Relaxed surfaces of Ir3Ge7 (Im-3m)

Miller indices refer to the conventional cell with roughly a = 8.7 Å. A slab's termination, or an adsorbate's site, needn't be the most stable one. Unless it was free, the lattice is the bulk crystal's, which may come from another functional.

A (211) slab (42 Ge and 18 Ir atoms), relaxed in PBEsol:
60
Lattice="7.5145 0 0 0 12.2711 0 0 0 24.9471" pbc="T T F"
Ge 2.825 0.059 7.256
Ge 1.035 9.473 7.374
Ge 3.702 4.487 8.112
Ge 3.768 7.811 8.088
Ge 0.65 6.118 8.26
Ge 5.768 1.958 8.436
Ir 5.517 6.132 8.417
Ge 5.81 10.294 8.386
Ir 3.348 2.055 8.53
Ir 3.327 10.254 8.463
Ge 6.67 4.149 9.446
Ge 6.644 8.108 9.463
Ir 1.675 8.272 9.536
Ge 1.147 1.57 9.613
Ir 1.677 4.06 9.558
Ge 4.161 12.269 9.636
Ir 6.659 12.269 9.607
Ge 1.24 10.803 9.791
Ge 3.731 3.088 10.75
Ge 2.402 6.157 10.652
Ge 3.743 9.196 10.721
Ge 4.889 6.131 10.774
Ge 6.283 1.552 11.587
Ge 6.269 10.719 11.575
Ir 0.797 0.002 11.826
Ge 3.307 0.015 11.928
Ge 0.821 4.092 11.9
Ir 5.802 4.052 11.892
Ge 0.815 8.184 11.895
Ir 5.804 8.21 11.907
Ge 1.684 2.044 13.047
Ge 6.712 6.12 13.019
Ir 4.216 10.196 13.04
Ir 4.218 2.083 13.055
Ir 1.708 6.133 13.121
Ge 1.69 10.222 13.053
Ge 3.736 4.584 13.361
Ge 3.75 7.688 13.372
Ge 5.13 0.005 14.173
Ge 6.288 3.048 14.197
Ge 6.276 9.21 14.226
Ge 0.103 12.25 14.295
Ge 1.264 7.603 15.156
Ge 1.358 4.565 15.334
Ir 3.36 6.138 15.341
Ge 5.858 6.138 15.311
Ir 0.828 2.076 15.389
Ir 0.83 10.135 15.411
Ge 3.349 1.987 15.501
Ge 3.375 10.299 15.484
Ir 6.672 4.08 16.417
Ir 4.503 0.004 16.53
Ge 4.251 4.178 16.511
Ir 6.693 8.153 16.484
Ge 4.209 8.113 16.561
Ge 1.855 0.017 16.687
Ge 6.317 1.649 16.835
Ge 6.252 10.596 16.859
Ge 1.469 8.934 17.573
Ge 7.194 6.076 17.691

A (211) slab (42 Ge and 18 Ir atoms), relaxed in PBEsol with the first 20 atoms held:
60
Lattice="7.5145 0 0 0 12.2711 0 0 0 24.0615" pbc="T T F"
Ge 0.011 0 10.702
Ge 2.494 0 10.702
Ge 1.252 3.068 10.702
Ge 1.252 9.203 10.702
Ge 3.757 4.602 11.588
Ge 3.757 7.669 11.588
Ir 5.81 6.136 11.834
Ir 3.305 2.088 11.908
Ge 5.848 2.054 11.888
Ge 0.839 6.136 11.873
Ir 3.305 10.184 11.908
Ge 5.848 10.217 11.888
Ir 1.704 4.048 13.04
Ir 1.704 8.223 13.04
Ge 4.171 0 13.074
Ir 6.714 0 13.113
Ge 6.676 4.081 13.059
Ge 6.676 8.19 13.059
Ge 1.252 1.534 13.359
Ge 1.252 10.737 13.359
Ge 4.742 6.136 7.08
Ge 6.269 3.154 7.229
Ge 6.269 9.117 7.229
Ge 7.479 6.136 7.306
Ge 1.299 1.669 8.079
Ge 3.31 4.189 8.138
Ge 3.31 8.082 8.138
Ge 1.299 10.602 8.079
Ge 5.652 0 8.27
Ir 3.072 0 8.365
Ir 0.825 4.112 8.465
Ir 0.825 8.159 8.465
Ge 4.153 2.059 9.431
Ge 4.153 10.212 9.431
Ir 6.709 2.1 9.525
Ir 6.709 10.172 9.525
Ge 1.715 6.136 9.569
Ir 4.196 6.136 9.632
Ge 6.234 4.613 9.776
Ge 6.234 7.658 9.776
Ge 3.779 3.103 14.18
Ge 2.562 6.136 14.172
Ge 3.779 9.168 14.18
Ge 5.068 6.136 14.267
Ir 0.85 0 15.342
Ge 6.316 1.51 15.34
Ge 6.316 10.761 15.34
Ir 5.837 4.061 15.389
Ir 5.837 8.21 15.389
Ge 3.422 0 15.483
Ge 0.845 4.109 15.51
Ge 0.845 8.162 15.51
Ir 4.123 2.147 16.336
Ir 4.123 10.124 16.336
Ge 1.749 1.921 16.533
Ir 1.97 6.136 16.523
Ge 6.851 6.136 16.526
Ge 1.749 10.35 16.533
Ge 3.782 4.518 16.852
Ge 3.782 7.753 16.852

A (111) slab (70 Ge and 30 Ir atoms), relaxed in PBEsol:
100
Lattice="12.2711 0 0 6.1356 10.6271 0 0 0 26.8665" pbc="T T F"
Ge 0 0 7.249
Ge 12.271 4.81 8.113
Ge 10.301 8.222 8.113
Ge 14.241 8.222 8.113
Ir 2.2 1.27 8.187
Ir 10.071 1.27 8.187
Ir 6.136 8.087 8.187
Ge 4.59 0.752 8.458
Ge 7.681 0.752 8.458
Ge 2.946 3.599 8.458
Ge 9.325 3.599 8.458
Ge 4.492 6.276 8.458
Ge 7.779 6.276 8.458
Ge 12.271 2.307 8.753
Ge 8.133 9.474 8.753
Ge 16.409 9.474 8.753
Ir 10.245 5.915 8.952
Ir 14.298 5.915 8.952
Ir 12.271 9.425 8.952
Ge 6.136 3.542 9.354
Ge 12.271 7.085 9.761
Ir 6.136 1.093 10.513
Ir 4.014 4.767 10.513
Ir 8.257 4.767 10.513
Ge 2.088 1.205 10.611
Ge 10.183 1.205 10.611
Ge 6.136 8.216 10.611
Ge 10.735 4.403 10.928
Ge 13.807 4.403 10.928
Ge 9.181 7.095 10.928
Ge 15.361 7.095 10.928
Ge 10.717 9.756 10.928
Ge 13.825 9.756 10.928
Ge 4.155 2.399 11.305
Ge 8.116 2.399 11.305
Ge 6.136 5.829 11.305
Ir 12.271 2.403 11.373
Ir 8.216 9.426 11.373
Ir 16.326 9.426 11.373
Ge 0 0 12.18
Ge 12.271 7.085 12.215
Ge 6.136 1.182 13.027
Ge 4.091 4.723 13.027
Ge 8.18 4.723 13.027
Ir 12.271 4.671 12.971
Ir 10.181 8.292 12.971
Ir 14.362 8.292 12.971
Ge 3.076 0 13.433
Ge 9.195 0 13.433
Ge 1.538 2.664 13.433
Ge 10.733 2.664 13.433
Ge 4.598 7.963 13.433
Ge 7.674 7.963 13.433
Ge 10.227 5.904 13.84
Ge 14.316 5.904 13.84
Ge 12.271 9.445 13.84
Ir 4.045 2.335 13.895
Ir 8.226 2.335 13.895
Ir 6.136 5.956 13.895
Ge 0 0 14.686
Ge 6.136 3.542 14.652
Ir 2.081 1.201 15.494
Ir 10.19 1.201 15.494
Ir 6.136 8.224 15.494
Ge 12.271 4.798 15.561
Ge 10.291 8.228 15.561
Ge 14.252 8.228 15.561
Ge 4.581 0.871 15.939
Ge 7.69 0.871 15.939
Ge 3.045 3.532 15.939
Ge 9.226 3.532 15.939
Ge 4.599 6.224 15.939
Ge 7.672 6.224 15.939
Ge 12.271 2.411 16.255
Ge 8.223 9.422 16.255
Ge 16.319 9.422 16.255
Ir 10.15 5.86 16.354
Ir 14.393 5.86 16.354
Ir 12.271 9.534 16.354
Ge 6.136 3.542 17.106
Ge 12.271 7.085 17.513
Ir 6.136 1.202 17.914
Ir 4.109 4.712 17.914
Ir 8.162 4.712 17.914
Ge 1.998 1.153 18.113
Ge 10.273 1.153 18.113
Ge 6.136 8.32 18.113
Ge 10.628 4.351 18.408
Ge 13.914 4.351 18.408
Ge 9.082 7.029 18.408
Ge 15.46 7.029 18.408
Ge 10.725 9.875 18.408
Ge 13.817 9.875 18.408
Ir 12.271 2.54 18.679
Ir 8.335 9.357 18.679
Ir 16.207 9.357 18.679
Ge 4.166 2.405 18.754
Ge 8.105 2.405 18.754
Ge 6.136 5.817 18.754
Ge 0 0 19.617

A (321) slab (70 Ge and 30 Ir atoms), relaxed in PBEsol:
100
Lattice="7.5145 0 0 -2.5048 18.7445 0 0 0 27.0747" pbc="T T F"
Ge -1.274 16.561 7.325
Ge 1.267 0.792 7.82
Ir 0.636 17.862 7.84
Ge 3.229 17.929 7.79
Ge 0.305 5.301 7.881
Ge -1.03 8.896 8.329
Ge 1.808 15.644 8.451
Ir 4.367 15.732 8.544
Ge 3.299 3.242 8.602
Ir 0.888 3.085 8.707
Ge 4.21 0.926 9.237
Ge 3.279 7.059 9.321
Ge 1.257 9.59 9.33
Ir 6.748 0.956 9.355
Ir 0.832 7.103 9.433
Ge -1.346 14.383 9.526
Ge 6.2 3.385 9.877
Ge 5.645 11.145 9.859
Ir 4.168 4.912 10.14
Ir 3.048 11.118 10.116
Ge 1.263 12.766 10.119
Ge 0.009 17.4 10.136
Ge 5.041 17.478 10.099
Ge 1.675 4.903 10.187
Ge 6.216 6.357 10.517
Ge 1.291 1.672 10.7
Ge 4.177 8.979 10.778
Ge 3.339 15.169 10.774
Ir -0.818 8.84 10.881
Ir 0.789 15.138 10.866
Ge 4.122 12.88 11.527
Ge 5.847 0.46 11.616
Ir -0.855 12.992 11.592
Ir 3.341 0.485 11.675
Ge 3.796 3.012 11.809
Ge 1.237 7.736 11.822
Ir 5.818 4.468 12.312
Ge -0.125 10.707 12.333
Ge 0.807 4.455 12.428
Ge 3.786 6.057 12.377
Ge 2.374 10.668 12.421
Ge -1.264 15.385 12.364
Ge 1.681 16.948 12.387
Ir 4.205 16.947 12.431
Ge 1.213 13.709 12.932
Ge -1.236 18.426 12.999
Ge 6.705 2.246 13.147
Ir 1.737 2.198 13.164
Ir 3.292 8.446 13.162
Ge 5.817 8.473 13.185
Ge -0.808 6.255 13.89
Ir 1.718 6.281 13.913
Ir 3.273 12.53 13.911
Ge 5.819 12.482 13.927
Ge 3.796 1.019 14.143
Ge 3.741 15.047 14.075
Ge 4.202 10.273 14.647
Ir -1.701 16.525 14.644
Ge 5.135 4.02 14.741
Ge 2.636 4.059 14.653
Ge 1.224 8.671 14.698
Ge 0.824 16.525 14.687
Ge 3.769 18.087 14.711
Ir -0.808 10.26 14.763
Ge 3.773 6.992 15.253
Ge 1.214 11.716 15.266
Ir 1.669 14.243 15.399
Ir 5.864 1.736 15.482
Ge 0.888 1.847 15.548
Ge -0.837 14.267 15.459
Ir 5.828 5.888 16.194
Ir 1.716 18.334 16.209
Ge 0.833 5.749 16.297
Ge -0.834 18.304 16.301
Ge 3.719 13.056 16.374
Ge 6.308 8.37 16.557
Ir 0.841 9.816 16.934
Ge 3.335 9.824 16.887
Ge 2.496 16.072 16.939
Ge 3.746 1.961 16.956
Ir 1.962 3.609 16.959
Ge 4.979 15.994 16.976
Ge 6.88 3.583 17.215
Ge -1.191 11.343 17.198
Ge 6.356 0.344 17.549
Ir 4.177 7.625 17.641
Ge 3.753 5.138 17.745
Ir -1.738 13.772 17.72
Ge 1.731 7.669 17.753
Ge 0.8 13.802 17.838
Ir 4.122 11.643 18.367
Ge 1.711 11.486 18.473
Ir -1.862 17.741 18.531
Ge 0.696 17.829 18.624
Ge 6.04 5.832 18.746
Ge 4.705 9.427 19.194
Ir 1.869 15.61 19.234
Ge 3.742 13.935 19.255
Ge -0.724 15.543 19.284
Ge 3.779 16.911 19.75

A (110) slab (28 Ge and 12 Ir atoms), relaxed in PBEsol:
40
Lattice="7.5145 0 0 -2.5048 7.0847 0 0 0 26.5911" pbc="T T F"
Ge 3.757 0 7.308
Ge 1.591 2.472 8.111
Ge 3.419 4.612 8.111
Ir 4.176 2.152 8.237
Ir 0.834 4.933 8.237
Ge 6.306 0.955 8.7
Ge -1.296 6.13 8.7
Ge 4.999 3.523 10.172
Ge 0.011 3.562 10.172
Ir 0.79 1.14 10.274
Ge 3.287 1.151 10.266
Ge 1.723 5.933 10.266
Ir 4.22 5.944 10.274
Ge 6.255 0.893 11.748
Ge -1.245 6.191 11.748
Ir 4.208 2.342 12.317
Ge 1.66 2.371 12.282
Ir 0.801 4.743 12.317
Ge 3.349 4.713 12.282
Ge 3.757 0 13.313
Ge -1.252 3.542 13.279
Ge 0.844 1.171 14.309
Ir 5.811 1.201 14.274
Ir -0.801 5.884 14.274
Ge 4.165 5.914 14.309
Ge 3.764 2.649 14.843
Ge 1.245 4.436 14.843
Ge -0.782 2.391 16.325
Ir 1.715 2.402 16.317
Ir 3.295 4.683 16.317
Ge 5.792 4.694 16.325
Ge 5.021 0.019 16.419
Ge -0.011 7.066 16.419
Ge 3.713 2.588 17.891
Ge 1.296 4.497 17.891
Ir 5.844 1.39 18.354
Ir -0.834 5.694 18.354
Ge 0.914 1.07 18.48
Ge 4.096 6.015 18.48
Ge -1.252 3.542 19.283
